Relaxed point defects in Ba5Hf3C2O10 (Pmma)

Each is one defect in a periodic cell, named by the atoms that it adds and removes. Nearby atoms may have rearranged, and its site needn't be the most stable one. Unless it was free, the lattice is the bulk crystal's, which may come from another functional.

Hf in place of one C atom (Ba30C11Hf19O60, charge +6, atomic moments summing to 1.1 μB), loosely relaxed in r2SCAN:
120
Lattice="8.3593 -4.1807 0 -8.3593 -8.3614 0 0 0 -19.4297" pbc="T T T"
O -4.182 -8.393 -19.369
O -0.004 -8.394 -19.397
O -6.271 -6.298 -19.37
O -2.087 -6.301 -19.386
O 2.098 -6.298 -19.377
O -4.177 -4.206 -19.405
O 0.014 -4.209 -19.4
O -2.082 -2.109 -19.413
O 2.099 -2.122 -19.369
O -0.003 -0.027 -19.403
Ba 0.064 -10.467 -17.475
Ba 4.173 -6.34 -17.454
Ba 4.131 -2.11 -17.471
Ba -4.19 -6.272 -17.426
Ba 0.015 -6.274 -17.432
O -2.077 -4.177 -17.355
O 6.265 -4.16 -17.381
Ba 0.038 -2.163 -17.444
O -2.085 -8.483 -17.313
O -6.295 -8.406 -17.273
O 2.071 -8.375 -17.304
O 2.18 -4.216 -17.286
Hf 6.287 -4.205 -15.486
Hf -2.08 -8.412 -15.359
Hf 2.101 -8.373 -15.283
O -4.176 -4.205 -15.273
Hf -2.074 -4.205 -15.289
O 0.043 -4.228 -15.278
Hf 2.118 -4.233 -15.253
Hf -6.251 -8.401 -15.25
O -4.158 -8.429 -15.155
O -0.006 -8.405 -15.175
O -6.23 -6.306 -15.22
O -2.08 -6.348 -15.246
O 2.113 -6.305 -15.152
O 6.29 -6.235 -15.163
O 2.114 -2.128 -15.179
O 8.322 -4.214 -15.084
O -2.08 -10.535 -15.002
O 4.264 -4.218 -15.043
Ba 0.183 -10.461 -13.442
Ba -4.128 -6.198 -13.379
Ba -0.006 -6.186 -13.356
Ba 4.039 -2.128 -13.368
Ba 4.189 -6.439 -13.324
O -2.065 -4.242 -13.269
Ba 0 -2.253 -13.333
O -2.046 -8.39 -13.075
O 2.154 -8.441 -13.057
O 2.037 -4.166 -13.053
O -6.239 -8.38 -13.033
Hf -2.033 -8.624 -11.238
O -1.216 -10.84 -11.059
Ba -6.359 -8.338 -10.465
C -3.486 -7.034 -10.474
C -0.379 -10.123 -10.373
Ba 2.107 -8.384 -10.417
C -0.652 -7.056 -10.382
C 4.064 -6.266 -10.365
C 0.004 -2.021 -10.373
C -3.698 -9.894 -10.335
Ba 2.023 -4.188 -10.336
C -4.218 -6.293 -9.776
C 0.023 -6.244 -9.705
C 3.971 -2.17 -9.505
C 4.248 -6.293 -9.123
C -0.154 -2.044 -9.127
Ba -2.108 -4.216 -8.979
Ba 6.16 -4.213 -8.909
Ba -2.127 -8.436 -8.318
O -2.094 -4.334 -6.385
O 6.259 -4.047 -6.389
O 2.018 -8.419 -6.188
O -6.243 -8.34 -6.188
O 2.083 -4.2 -6.184
O -2.078 -8.302 -6.144
Ba 4.053 -6.31 -6.121
Ba -4.332 -6.242 -6.062
Ba 0.126 -6.236 -6.082
Ba 3.985 -2.167 -6.092
Ba 0.098 -2.116 -6.127
Ba 0.125 -10.508 -6.012
Hf 6.259 -4.19 -4.26
O -2.099 -2.108 -4.328
O -2.092 -10.466 -4.188
Hf -6.261 -8.389 -4.155
Hf 2.062 -8.374 -4.152
O -4.188 -4.204 -4.204
Hf -2.098 -4.214 -4.241
O -0.015 -4.206 -4.186
Hf 2.081 -4.207 -4.156
O 4.181 -4.198 -4.191
O -0.011 -0.014 -4.197
O -4.183 -8.383 -4.131
Hf -2.105 -8.375 -4.084
O -0.017 -8.389 -4.11
O -6.281 -6.292 -4.103
O -2.1 -6.285 -4.149
O 2.066 -6.293 -4.129
O 2.095 -2.114 -4.128
Ba 0.01 -10.484 -2.075
Ba -4.188 -6.272 -2.065
Ba -0.01 -6.275 -2.064
Ba 4.189 -6.308 -2.106
O -2.094 -4.17 -2.112
O 2.091 -4.205 -2.052
O 6.275 -4.232 -2.14
Ba -0.008 -2.126 -2.1
Ba 4.168 -2.124 -2.082
O -6.28 -8.393 -2.042
O -2.11 -8.381 -2.04
O 2.101 -8.381 -2.048
Hf 6.274 -4.211 -0.119
O -2.086 -10.486 -0.003
Hf -6.273 -8.392 -0.017
Hf -2.092 -8.392 -0.021
Hf 2.087 -8.379 -0.024
Hf -2.084 -4.202 -0.037
Hf 2.106 -4.217 -0.023
O 4.196 -4.211 0

Hf in place of one C atom (Ba30C11Hf19O60, charge -2), relaxed in r2SCAN:
120
Lattice="8.3593 -4.1807 0 -8.3593 -8.3614 0 0 0 -19.4297" pbc="T T T"
O -0.003 -12.484 -19.411
O 2.089 -10.398 -19.398
Hf -6.27 -8.306 -19.413
O -4.181 -8.308 -19.414
O 0.006 -8.307 -19.423
Hf 2.096 -8.307 -19.413
O -2.089 -6.206 -19.418
O 2.102 -6.218 -19.411
O 0.006 -4.125 -19.415
Hf 2.096 -4.128 -19.393
O 4.187 -4.122 -19.396
Hf 6.272 -4.127 -19.418
O 2.089 -2.037 -19.393
O -2.086 -8.308 -17.387
O -2.089 -4.032 -17.366
Ba -4.191 -10.365 -17.338
Ba 0.006 -10.362 -17.344
O -6.301 -8.3 -17.332
O 2.11 -8.278 -17.334
Ba -4.187 -6.196 -17.346
Ba 0.01 -6.194 -17.345
Ba 4.177 -6.194 -17.323
O 2.112 -4.121 -17.308
O 6.268 -4.103 -17.306
Ba 0.015 -2.022 -17.32
O -2.099 -6.151 -15.417
O 2.1 -10.354 -15.279
O -2.089 -10.343 -15.268
O -4.198 -8.246 -15.315
Hf -2.089 -8.242 -15.271
O 0.013 -8.238 -15.315
O 4.178 -8.243 -15.257
O 0.01 -4.085 -15.255
O -0.016 -12.424 -15.222
Hf -6.297 -8.254 -15.204
Hf 2.099 -8.261 -15.206
O 2.107 -6.184 -15.228
O 6.276 -6.145 -15.194
Hf -2.082 -4.09 -15.245
Hf 2.095 -4.102 -15.156
O 4.191 -4.065 -15.192
Hf 6.266 -4.06 -15.224
O 2.055 -2.001 -15.244
Ba -4.243 -10.2 -13.325
Ba 0.025 -10.234 -13.301
O -2.087 -8.062 -13.303
O -6.26 -8.261 -13.152
Ba 4.237 -6.268 -13.197
Ba -4.081 -6.187 -13.247
Ba -0.09 -6.171 -13.235
O -2.092 -4.153 -13.247
Ba -0.07 -2.041 -13.167
O 2.065 -8.316 -13.137
O 2.081 -4.129 -13.115
O 6.298 -3.953 -13.07
Hf -2.108 -11.449 -11.187
C 4.218 -2.228 -10.543
C -0.321 -10.77 -10.353
Ba -6.497 -8.391 -10.359
Ba 2.259 -4.29 -10.386
Ba 1.914 -8.597 -10.349
C 4.062 -6.648 -10.292
C -4.287 -6.413 -10.318
C 0.119 -6.283 -10.302
C 0.13 -2.412 -10.268
C 4.618 -2.702 -9.388
Ba -2.054 -8.64 -9.138
C -0.067 -6.55 -9.085
C -4.133 -6.487 -9.073
C 4.162 -6.613 -9.033
Ba -2.063 -4.402 -9.017
C 0.131 -2.432 -9.007
Ba 6.323 -4.8 -8.586
O -2.069 -8.481 -6.288
O -2.063 -4.256 -6.306
Ba 4.139 -2.173 -6.259
Ba 0.074 -10.471 -6.194
O 2.11 -8.366 -6.168
O -6.301 -8.349 -6.182
Ba -4.252 -6.306 -6.151
Ba 0.102 -6.307 -6.158
O 6.317 -3.937 -6.18
Ba 4.052 -6.321 -6.146
O 2.096 -4.2 -6.14
Ba 0.16 -2.157 -6.117
Hf -6.256 -8.363 -4.174
Hf -2.084 -8.375 -4.233
O 0.006 -8.361 -4.162
Hf 2.094 -8.371 -4.158
O -4.166 -8.344 -4.169
O -2.071 -6.27 -4.201
O -4.161 -4.182 -4.152
Hf -2.077 -4.181 -4.242
Hf 6.287 -4.16 -4.179
O -2.079 -2.079 -4.247
O 2.086 -10.449 -4.11
O -8.348 -8.354 -4.11
O 2.102 -6.271 -4.081
O 0.007 -4.169 -4.13
Hf 2.115 -4.182 -4.139
O 4.199 -4.17 -4.137
O 2.114 -2.085 -4.1
O -2.071 -10.429 -4.049
Ba -4.164 -10.415 -2.068
Ba 0 -10.421 -2.063
O -2.088 -8.288 -2.083
Ba -4.162 -6.244 -2.073
Ba -0.007 -6.241 -2.069
Ba 4.197 -6.248 -2.066
O 6.269 -4.176 -2.052
O -2.081 -4.136 -2.094
Ba 0.007 -2.062 -2.057
O -6.253 -8.33 -2.046
O 2.096 -8.341 -2.047
O 2.108 -4.142 -2.028
O -2.086 -10.399 -0.013
Hf -2.087 -8.304 -0.006
O 4.186 -8.304 -0.002
O 6.271 -6.208 -0.001
Hf -2.084 -4.12 0.002

Hf in place of one C atom (Ba30C11Hf19O60, charge +3, atomic moments summing to 0.5 μB), loosely relaxed in r2SCAN:
120
Lattice="8.3593 -4.1807 0 -8.3593 -8.3614 0 0 0 -19.4297" pbc="T T T"
O -2.079 -10.487 -19.408
O -4.173 -8.398 -19.384
O -0.002 -8.4 -19.401
O -6.266 -6.301 -19.377
O -2.081 -6.309 -19.39
O 2.099 -6.303 -19.393
O -4.173 -4.215 -19.405
O 0.014 -4.217 -19.404
O 4.197 -4.211 -19.421
O -2.082 -2.117 -19.42
O 2.094 -2.125 -19.379
O 0.001 -0.027 -19.41
Ba 4.144 -2.117 -17.459
Ba 0.046 -10.467 -17.44
Ba -4.182 -6.296 -17.389
Ba 0.002 -6.303 -17.394
Ba 4.163 -6.346 -17.423
O 6.258 -4.227 -17.368
Ba 0.028 -2.169 -17.419
O -6.288 -8.407 -17.308
O -2.085 -8.439 -17.293
O 2.067 -8.376 -17.312
O -2.085 -4.2 -17.337
O 2.141 -4.241 -17.303
Hf 6.263 -4.216 -15.461
Hf -2.088 -8.45 -15.305
Hf -6.274 -8.407 -15.262
O -6.239 -6.322 -15.273
O 0.008 -4.254 -15.268
O -4.183 -4.217 -15.265
O 2.046 -2.143 -15.263
O -2.104 -10.54 -15.182
O -4.178 -8.446 -15.184
O -0.017 -8.429 -15.178
Hf 2.101 -8.395 -15.247
O -2.103 -6.371 -15.175
O 2.089 -6.326 -15.171
Hf 2.068 -4.27 -15.244
Hf -2.091 -4.234 -15.245
O -0.049 -0.054 -15.159
O 6.271 -6.26 -15.134
O 4.217 -4.254 -15.127
Ba 3.954 -2.168 -13.451
Ba 0.193 -10.518 -13.449
Ba 4.192 -6.43 -13.269
Ba -4.111 -6.279 -13.281
Ba -0.075 -6.28 -13.271
Ba -0.043 -2.23 -13.3
O -2.092 -4.23 -13.236
O 2.139 -8.452 -13.113
O -6.302 -8.38 -13.117
O 2.035 -4.167 -13.102
O -2.065 -8.664 -12.913
O 6.284 -3.312 -12.187
Hf -2.13 -9.963 -11.4
Ba -6.439 -8.175 -10.457
C -4.214 -10.092 -10.436
Ba 1.935 -8.384 -10.4
Ba 2.167 -4.133 -10.395
C 0.098 -2.056 -10.351
C 4.05 -6.354 -10.321
C -4.31 -6.223 -10.323
C 0.074 -6.142 -10.322
C -0.458 -10.115 -10.072
C -3.872 -10.278 -9.24
C -4.163 -6.218 -9.077
C 0.048 -6.107 -9.067
C 4.299 -6.094 -9.121
C 0.039 -2.062 -9.097
Ba -2.109 -4.103 -8.994
Ba 6.397 -4.158 -8.934
Ba -1.999 -8.066 -8.675
O -2.024 -8.392 -6.266
O -2.087 -4.204 -6.344
O 6.324 -4.141 -6.343
O -6.263 -8.359 -6.193
O 2.069 -8.386 -6.181
Ba 4.089 -6.268 -6.15
O 2.131 -4.168 -6.179
Ba 4.109 -2.094 -6.151
Ba 0.131 -10.443 -6.132
Ba -4.288 -6.242 -6.103
Ba 0.154 -6.222 -6.092
Ba 0.137 -2.111 -6.123
Hf -2.075 -4.189 -4.252
Hf 6.296 -4.186 -4.266
O -2.067 -10.46 -4.197
O -8.346 -8.364 -4.17
Hf -6.252 -8.369 -4.182
O -4.155 -8.373 -4.173
Hf -2.07 -8.367 -4.203
Hf 2.099 -8.364 -4.168
O -2.07 -6.278 -4.2
O -4.16 -4.19 -4.169
O 0.014 -4.184 -4.17
Hf 2.123 -4.182 -4.172
O 4.214 -4.184 -4.177
O -2.074 -2.098 -4.233
O 0.01 -8.376 -4.131
O -6.265 -6.279 -4.109
O 2.113 -6.277 -4.11
O 2.12 -2.096 -4.105
Ba 0.015 -10.469 -2.109
O -2.093 -8.382 -2.073
Ba -4.162 -6.279 -2.088
Ba 0.003 -6.277 -2.089
Ba 4.203 -6.303 -2.108
O -2.077 -4.2 -2.094
O 6.288 -4.206 -2.115
Ba 0.008 -2.123 -2.104
Ba 4.195 -2.106 -2.101
O -6.252 -8.38 -2.049
O 2.103 -8.385 -2.047
O 2.109 -4.199 -2.05
Hf 6.278 -4.215 -0.103
Hf -6.267 -8.391 -0.02
Hf -2.087 -8.392 -0.038
Hf 2.097 -8.386 -0.015
Hf -2.08 -4.21 -0.026
Hf 2.107 -4.221 -0.017

Hf in place of one O atom (Ba30C12Hf19O59, charge +2, atomic moments summing to 1 μB), loosely relaxed in r2SCAN:
120
Lattice="8.3593 -4.1807 0 -8.3593 -8.3614 0 0 0 -19.4297" pbc="T T T"
O -6.271 -6.28 -19.416
O 2.09 -6.272 -19.398
O 2.092 -2.083 -19.416
Ba -0.033 -10.414 -17.408
O -2.127 -8.364 -17.395
Ba 0.015 -6.274 -17.372
Ba 4.165 -6.269 -17.371
Ba -4.153 -6.236 -17.401
O -2.089 -4.181 -17.403
O 6.308 -4.18 -17.394
Ba -0.025 -2.126 -17.402
Ba 4.214 -2.129 -17.408
O -6.269 -8.361 -17.334
O 2.092 -8.407 -17.326
O 2.088 -4.136 -17.326
Hf -6.268 -8.362 -15.388
O -2.09 -10.452 -15.346
Hf -2.096 -8.356 -15.282
O 0.003 -8.377 -15.297
O -2.093 -6.273 -15.334
O -4.187 -4.197 -15.28
Hf -2.09 -4.182 -15.299
O 0.007 -4.165 -15.28
O 4.177 -4.166 -15.296
Hf 6.276 -4.187 -15.281
O -2.086 -2.09 -15.334
O -8.322 -8.362 -15.176
O -4.215 -8.362 -15.179
Hf 2.091 -8.373 -15.205
O 2.089 -6.271 -15.231
Hf 2.09 -4.17 -15.205
O -6.271 -6.315 -15.096
O 2.092 -2.047 -15.096
Ba -4.027 -10.514 -13.301
Ba -0.152 -10.384 -13.299
O -2.044 -8.386 -13.263
Ba -0.051 -6.28 -13.325
Ba 4.23 -6.263 -13.327
Ba -3.996 -6.211 -13.284
O -2.091 -4.182 -13.272
O 6.227 -4.155 -13.262
Ba -0.189 -2.159 -13.285
O 2.086 -8.329 -13.113
O 2.094 -4.209 -13.112
Hf -6.268 -8.36 -11.241
Ba 2.095 -8.444 -10.476
Ba 2.084 -4.101 -10.475
C 0.572 -11.07 -10.388
C -4.74 -9.829 -10.389
C -4.745 -6.892 -10.374
C 0.081 -6.279 -10.369
C 4.1 -6.262 -10.369
C 0.572 -1.471 -10.38
C -0.032 -10.426 -9.464
C 4.216 -2.114 -9.463
C -4.161 -6.253 -9.435
C -0.019 -2.113 -9.447
Ba -2.115 -8.367 -9.139
C -0.08 -6.278 -9.124
C 4.26 -6.269 -9.124
Ba 6.297 -4.179 -9.137
Ba -2.089 -4.182 -9.01
Ba -6.273 -8.366 -8.47
O -2.121 -8.397 -6.391
O -2.088 -4.182 -6.36
O 6.301 -4.15 -6.39
O -6.268 -8.362 -6.185
O 2.098 -8.401 -6.2
Ba 0.112 -6.273 -6.162
Ba 4.069 -6.272 -6.162
O 2.083 -4.143 -6.2
Ba 0.002 -10.345 -6.132
Ba -4.189 -6.168 -6.125
Ba 0.011 -2.194 -6.126
Ba 4.179 -2.2 -6.131
O -2.089 -10.453 -4.27
Hf -2.114 -8.35 -4.256
O -2.103 -6.269 -4.278
Hf 6.294 -4.194 -4.256
O -2.075 -2.094 -4.278
O -4.184 -8.359 -4.215
O -0.02 -8.367 -4.217
Hf 2.085 -8.361 -4.183
O -6.272 -6.277 -4.151
O -4.172 -4.19 -4.194
Hf -2.09 -4.182 -4.228
O -0.007 -4.173 -4.194
Hf 2.096 -4.182 -4.183
O 4.201 -4.177 -4.217
O 2.093 -2.086 -4.151
O 0.005 -0.004 -4.215
Hf -6.269 -8.363 -4.134
O 2.09 -6.272 -4.143
Ba -0.023 -10.432 -2.088
O -6.269 -8.362 -2.075
O -2.098 -8.359 -2.147
O 2.076 -8.365 -2.07
Ba -4.174 -6.254 -2.083
Ba 0.003 -6.274 -2.083
Ba 4.178 -6.269 -2.084
O -2.09 -4.181 -2.139
O 2.105 -4.179 -2.07
O 6.279 -4.185 -2.147
Ba -0.005 -2.109 -2.082
Ba 4.203 -2.112 -2.088
O -2.089 -10.452 -0.054
O -2.099 -6.27 -0.056
O -2.081 -2.092 -0.055
O -8.35 -8.364 -0.025
Hf -6.269 -8.362 -0.041
O -4.188 -8.359 -0.025
Hf -2.099 -8.356 -0.039
O -0.007 -8.363 -0.011
Hf 2.088 -8.365 0.001
O -4.18 -4.185 -0.022
Hf -2.09 -4.181 -0.039
O 0.001 -4.178 -0.022
Hf 2.093 -4.179 0.001
O 4.188 -4.181 -0.01
Hf 6.279 -4.187 -0.039

Hf in place of one O atom (Ba30C12Hf19O59, charge +4), relaxed in r2SCAN:
120
Lattice="8.3593 -4.1807 0 -8.3593 -8.3614 0 0 0 -19.4297" pbc="T T T"
O -4.206 -8.356 -19.422
O 4.212 -4.175 -19.422
Ba -4.183 -10.435 -17.493
Ba 0.009 -10.368 -17.469
Ba 0.023 -6.271 -17.46
Ba 4.176 -6.3 -17.505
Ba -4.153 -6.245 -17.477
Ba 0.009 -2.158 -17.489
O -2.157 -8.423 -17.391
O 2.116 -8.394 -17.428
O -2.072 -4.132 -17.444
O 2.153 -4.108 -17.363
O 6.404 -4.17 -17.307
O -6.438 -8.36 -17.226
O 0.032 -8.259 -15.351
Hf 2.174 -8.318 -15.357
O -2.107 -6.276 -15.414
O 2.182 -6.241 -15.388
O 0.046 -4.28 -15.365
Hf -2.078 -4.201 -15.383
O -4.128 -4.141 -15.405
Hf -6.183 -8.342 -15.262
Hf -2.029 -8.341 -15.314
Hf 2.109 -4.2 -15.309
Hf 6.148 -4.176 -15.321
O 4.226 -4.114 -15.269
O -1.861 -10.516 -15.206
O 2.04 -10.462 -15.172
O -1.839 -2.018 -15.236
O -4.233 -8.41 -15.126
O 1.988 -2.046 -15.125
O -7.397 -8.302 -13.398
Ba 0.005 -6.255 -13.367
O -2.059 -8.288 -13.294
O 2.23 -8.198 -13.318
O -2.09 -4.272 -13.34
Ba -3.972 -10.439 -13.222
Ba 4.189 -6.373 -13.244
Ba -3.979 -6.133 -13.218
O 2.122 -4.286 -13.171
Ba 0.013 -2.703 -13.24
Ba 0.209 -9.671 -13.07
O 6.26 -4.168 -13.107
Hf 7.891 -4.125 -12.034
C -0.209 -1.467 -10.5
C -0.221 -11.056 -10.397
C 0.039 -6.317 -10.412
Ba 2.099 -4.236 -10.354
C -4.254 -6.299 -10.304
C 4.169 -6.266 -10.31
C 4.061 -2.051 -10.334
C -0.003 -2.37 -9.615
C 0 -10.257 -9.42
C -0.068 -6.321 -9.16
Ba -2.131 -8.384 -9.095
C 4.198 -6.314 -9.056
Ba -2.084 -4.227 -9.082
C 4.142 -2.109 -9.083
Ba -6.378 -8.412 -8.995
Ba 2.083 -8.341 -9.034
C -4.26 -6.337 -9.048
Ba 6.156 -4.205 -8.868
O -6.331 -8.401 -6.355
O -2.093 -8.391 -6.382
O 2.073 -8.352 -6.361
O -2.05 -4.186 -6.383
O 6.297 -4.175 -6.342
Ba -0.008 -10.432 -6.157
Ba 0.045 -6.227 -6.166
O 2.088 -4.175 -6.226
Ba 0.064 -2.198 -6.19
Ba -4.18 -6.28 -6.115
Ba 4.121 -6.24 -6.118
Ba 4.12 -2.139 -6.121
O 2.076 -10.46 -4.255
Hf -6.289 -8.37 -4.263
O -4.194 -8.369 -4.259
Hf -2.096 -8.368 -4.291
O -0.007 -8.371 -4.255
Hf 2.081 -8.366 -4.26
O -2.087 -6.277 -4.257
O -4.183 -4.184 -4.257
Hf -2.088 -4.181 -4.28
Hf 6.286 -4.193 -4.255
O -2.077 -2.096 -4.262
O -2.081 -10.459 -4.248
O 2.083 -6.285 -4.188
O -0.004 -4.179 -4.206
Hf 2.093 -4.188 -4.22
O 4.196 -4.186 -4.202
O 2.075 -2.086 -4.191
O 0.001 -0.003 -4.225
O -2.121 -8.367 -2.153
O 2.078 -8.389 -2.156
O -2.087 -4.182 -2.169
Ba -4.171 -10.452 -2.14
Ba -0.013 -10.439 -2.148
O -6.269 -8.348 -2.123
Ba -4.175 -6.273 -2.15
Ba -0.006 -6.277 -2.142
Ba 4.189 -6.275 -2.139
O 2.126 -4.167 -2.098
O 6.286 -4.182 -2.132
Ba 0.003 -2.104 -2.145
Hf -6.289 -8.351 -0.099
Hf -2.101 -8.36 -0.081
Hf 2.095 -8.366 -0.093
O -4.173 -4.184 -0.079
Hf -2.079 -4.181 -0.104
Hf 2.111 -4.177 -0.061
Hf 6.295 -4.18 -0.087
O -2.081 -2.083 -0.052
O -2.096 -10.455 -0.039
O -8.352 -8.357 -0.044
O -0.009 -8.365 -0.044
O -6.268 -6.279 -0.019
O -2.092 -6.273 -0.04
O 2.113 -6.269 -0.018
O 0.021 -4.176 -0.047
O 2.109 -2.072 -0.002

Hf in place of one O atom (Ba30C12Hf19O59, charge +6), loosely relaxed in r2SCAN:
120
Lattice="8.3593 -4.1807 0 -8.3593 -8.3614 0 0 0 -19.4297" pbc="T T T"
O -6.27 -6.285 -19.377
O 2.086 -6.272 -19.354
Ba -0.048 -10.42 -17.504
Ba -0.036 -6.312 -17.472
Ba 4.209 -6.301 -17.474
Ba -4.138 -6.238 -17.509
Ba -0.056 -2.128 -17.502
Ba 4.247 -2.139 -17.502
O -2.122 -8.383 -17.413
O -2.094 -4.213 -17.419
O 6.305 -4.206 -17.409
O -6.264 -8.471 -17.326
O 2.083 -8.354 -17.308
O 2.095 -4.043 -17.254
Hf -2.115 -8.408 -15.35
Hf -6.267 -8.201 -15.386
Hf -2.094 -4.207 -15.369
O -1.983 -10.503 -15.346
O -0.009 -8.373 -15.286
Hf 2.083 -8.375 -15.256
O -2.151 -6.313 -15.345
O 6.215 -6.308 -15.339
O -4.199 -4.212 -15.281
Hf 6.299 -4.232 -15.342
O 0.029 -4.123 -15.27
O 4.167 -4.116 -15.273
O -4.272 -8.622 -15.231
O -6.277 -6.292 -15.227
Hf 2.093 -4.359 -15.242
O 0.105 -0.258 -15.235
O 2.09 -6.293 -15.094
Ba -0.167 -10.363 -13.354
Ba -3.886 -10.592 -13.281
O -2.079 -8.399 -13.298
Ba -0.194 -6.36 -13.346
Ba 4.326 -6.347 -13.349
Ba -3.969 -6.185 -13.335
O -2.12 -4.225 -13.297
O 6.3 -4.198 -13.298
O 2.096 -3.732 -13.26
Ba -0.307 -2.216 -13.269
O -6.267 -8.506 -13.193
O 2.082 -8.472 -13.106
Hf -6.262 -8.417 -11.343
Ba 2.079 -4.171 -10.566
C 0.594 -11.115 -10.469
Ba 2.105 -8.36 -10.493
C -4.766 -6.936 -10.463
C -4.767 -9.852 -10.409
C 0.085 -6.257 -10.417
C 4.101 -6.228 -10.415
C 0.601 -1.483 -10.398
C -0.04 -10.48 -9.59
C -4.159 -6.312 -9.558
C -4.119 -10.47 -9.53
C -0.031 -2.114 -9.517
C -0.079 -6.271 -9.172
C 4.258 -6.276 -9.17
Ba -2.036 -8.36 -8.976
Ba 6.231 -4.214 -8.969
Ba -2.105 -4.201 -8.919
Ba -6.263 -8.355 -8.38
O -2.134 -8.402 -6.422
O -2.093 -4.199 -6.382
O 6.323 -4.169 -6.417
O -6.276 -8.374 -6.168
O 2.098 -8.436 -6.212
Ba 0.122 -6.276 -6.16
Ba 4.059 -6.291 -6.163
O 2.086 -4.13 -6.209
Ba 0.006 -10.367 -6.057
Ba -4.2 -6.18 -6.064
Ba 0.024 -2.214 -6.065
Ba 4.173 -2.204 -6.069
O -2.089 -10.467 -4.281
Hf -2.111 -8.36 -4.252
O -2.103 -6.283 -4.293
O -2.078 -2.109 -4.295
O -4.185 -8.371 -4.221
O -0.021 -8.377 -4.228
Hf 2.083 -8.371 -4.19
O 2.092 -6.284 -4.168
O -4.173 -4.202 -4.2
Hf -2.089 -4.195 -4.238
O -0.006 -4.188 -4.201
Hf 2.096 -4.198 -4.189
O 4.201 -4.193 -4.226
Hf 6.293 -4.213 -4.249
O 0.006 -0.018 -4.214
Hf -6.269 -8.375 -4.095
O -6.273 -6.289 -4.137
O 2.098 -2.097 -4.131
O -2.1 -8.374 -2.167
O -2.087 -4.197 -2.157
O 6.276 -4.203 -2.162
Ba -0.017 -10.444 -2.093
O -6.268 -8.361 -2.069
O 2.077 -8.362 -2.071
Ba -4.181 -6.265 -2.085
Ba 0.006 -6.288 -2.115
Ba 4.176 -6.28 -2.11
O 2.102 -4.207 -2.065
Ba -0.001 -2.122 -2.09
Ba 4.197 -2.128 -2.094
O -2.094 -10.468 -0.06
Hf -2.108 -8.369 -0.094
O -2.09 -6.286 -0.059
Hf -2.084 -4.199 -0.093
Hf 6.281 -4.205 -0.085
O -2.082 -2.112 -0.054
Hf -6.268 -8.382 -0.038
O -4.186 -8.368 -0.03
O -0.011 -8.373 -0.015
Hf 2.085 -8.367 -0.023
O -4.18 -4.193 -0.024
O 0.004 -4.204 -0.018
Hf 2.095 -4.186 -0.028
O 4.187 -4.208 -0.008
O 2.092 -2.102 -0.01
O 0.007 -0.01 -0.028
